Relaxed surfaces of TbRhAs (Pnma)

Miller indices refer to the conventional cell with roughly a = 7.0 Å, b = 4.1 Å, c = 7.7 Å. A slab's termination, or an adsorbate's site, needn't be the most stable one. Unless it was free, the lattice is the bulk crystal's, which may come from another functional.

A (101) slab (8 As, 8 Rh and 8 Tb atoms), relaxed in r2SCAN:
24
Lattice="4.1656 0 0 0 10.3482 0 0 0 24.0068" pbc="T T F"
Tb 1.041 4.347 7.97
As 1.041 7.432 7.988
Tb 3.124 9.422 7.969
As 1.041 1.118 8.464
Rh 3.124 6.249 8.544
Rh 3.124 2.391 8.687
Rh 1.041 9.305 9.937
As 3.124 4.406 10.144
Rh 1.041 3.222 10.61
Tb 1.041 6.399 10.912
Tb 3.124 0.984 10.961
As 3.124 8.452 11.151
As 1.041 1.896 12.855
Tb 1.041 9.364 13.046
Tb 3.124 3.949 13.095
Rh 3.124 7.127 13.396
As 1.041 5.943 13.863
Rh 3.124 1.043 14.069
Rh 1.041 7.957 15.32
Rh 1.041 4.099 15.463
As 3.124 9.23 15.543
Tb 1.041 0.926 16.038
As 3.124 2.916 16.019
Tb 3.124 6.001 16.037

A (210) slab (16 As, 16 Rh and 16 Tb atoms), relaxed in r2SCAN:
48
Lattice="7.726 0 0 0 10.8075 0 0 0 24.9199" pbc="T T F"
As 2.899 2.744 7.615
As 0.964 8.148 7.615
Tb 1.585 5.323 7.928
Tb 2.278 10.726 7.928
Rh 0.547 2.337 8.754
Rh 3.316 7.741 8.754
As 6.857 4.347 8.886
Rh 4.363 4.437 8.903
As 4.732 9.75 8.886
Rh 7.226 9.84 8.903
Tb 5.457 1.722 8.954
Tb 6.132 7.125 8.954
As 0.878 0.467 10.364
As 2.985 5.87 10.364
Tb 2.434 2.964 10.574
Tb 1.429 8.367 10.574
Rh 0.459 5.222 10.984
Rh 3.404 10.626 10.984
Rh 7.255 2.301 11.43
Rh 4.334 7.705 11.43
Tb 5.405 4.617 11.632
Tb 6.184 10.021 11.632
As 4.767 1.724 11.913
As 6.822 7.127 11.913
As 0.904 3.68 13.007
As 2.959 9.084 13.007
Tb 1.542 0.787 13.288
Tb 2.321 6.191 13.288
Rh 3.392 3.102 13.49
Rh 0.471 8.506 13.49
Rh 4.322 0.182 13.936
Rh 7.267 5.585 13.936
Tb 6.297 2.44 14.346
Tb 5.292 7.844 14.346
As 4.741 4.937 14.556
As 6.848 10.341 14.556
Rh 0.5 0.967 16.017
As 2.994 1.057 16.034
Tb 1.594 3.682 15.966
Rh 3.363 6.371 16.017
As 0.869 6.461 16.034
Tb 2.269 9.086 15.966
Rh 4.41 3.066 16.166
Rh 7.179 8.47 16.166
Tb 5.448 0.081 16.992
Tb 6.141 5.485 16.992
As 6.762 2.66 17.305
As 4.827 8.063 17.305

A (201) slab (16 As, 16 Rh and 16 Tb atoms), relaxed in r2SCAN with the first 18 atoms held:
48
Lattice="4.1656 0 0 0 16.9163 0 0 0 27.0829" pbc="T T F"
Rh 1.041 9.311 11.147
Tb 1.041 6.326 11.497
As 1.041 1.565 11.764
As 3.124 8.294 12.175
Tb 3.124 3.532 12.442
Rh 3.124 0.548 12.792
Tb 3.124 11.145 12.819
As 3.124 14.819 13.036
Rh 1.041 13.375 13.104
As 1.041 4.899 14.047
Rh 3.124 6.343 13.978
Rh 1.041 2.253 14.291
Tb 1.041 8.573 14.264
Tb 1.041 16.185 14.641
As 1.041 11.424 14.908
As 3.124 1.237 15.319
Tb 3.124 13.391 15.586
Rh 3.124 10.407 15.936
As 1.041 2.147 7.641
Tb 1.041 5.374 7.834
Rh 3.124 3.305 7.997
Tb 1.041 13.367 8.391
Rh 1.041 16.552 8.416
As 1.041 8.262 8.807
As 3.124 15.191 8.769
Rh 3.124 7.015 8.953
Tb 3.124 10.208 9.375
Tb 3.124 1.167 9.625
As 3.124 4.816 9.926
Rh 1.041 3.404 10.002
Rh 3.124 13.356 10.729
As 1.041 11.885 10.803
Tb 1.041 15.545 11.053
Tb 3.124 4.173 16.03
As 3.124 7.832 16.279
Rh 1.041 6.362 16.354
Rh 3.124 16.314 17.081
As 1.041 14.902 17.157
Tb 1.041 1.635 17.458
Tb 1.041 9.51 17.708
Rh 1.041 12.703 18.13
As 1.041 4.527 18.314
As 3.124 11.456 18.276
Rh 3.124 3.166 18.667
Tb 3.124 6.351 18.691
Rh 1.041 16.413 19.085
Tb 3.124 14.344 19.249
As 3.124 0.655 19.442

A (102) slab (16 As, 16 Rh and 16 Tb atoms), relaxed in r2SCAN:
48
Lattice="4.1656 0 0 0 15.7881 0 0 0 29.5293" pbc="T T F"
Tb 1.041 12.782 7.907
Rh 3.124 14.93 8.185
Rh 3.124 11.071 9.176
Tb 3.124 7.824 9.253
As 1.041 9.813 9.418
As 3.124 1.641 9.509
As 3.124 13.37 9.947
As 1.041 5.94 9.965
Tb 1.041 15.566 10.107
Tb 1.041 3.196 10.829
Rh 1.041 12.376 10.76
Rh 3.124 5.789 11.34
Rh 1.041 7.904 11.523
Tb 3.124 10.358 11.802
Rh 3.124 1.283 12.16
Tb 3.124 13.834 12.797
As 1.041 0.215 13.01
As 3.124 3.69 12.968
As 3.124 7.689 12.967
As 1.041 11.866 13.322
Tb 1.041 5.719 13.579
Rh 1.041 2.626 13.93
Tb 1.041 9.139 14.47
Rh 3.124 11.321 14.682
Rh 1.041 14.251 14.848
Tb 3.124 0.645 15.06
Rh 3.124 7.158 15.599
Tb 3.124 4.065 15.95
As 3.124 13.706 16.208
As 3.124 9.57 16.52
As 1.041 2.096 16.562
As 1.041 6.094 16.561
Tb 1.041 11.739 16.732
Rh 1.041 8.502 17.37
Tb 1.041 15.214 17.727
Rh 3.124 1.881 18.007
Rh 1.041 3.996 18.189
Tb 3.124 6.589 18.7
Rh 3.124 13.197 18.77
Tb 3.124 10.006 19.423
As 3.124 3.844 19.565
As 1.041 12.202 19.582
As 1.041 8.143 20.02
As 3.124 15.759 20.112
Tb 1.041 1.96 20.276
Rh 1.041 14.502 20.354
Rh 1.041 10.643 21.345
Tb 3.124 12.791 21.622
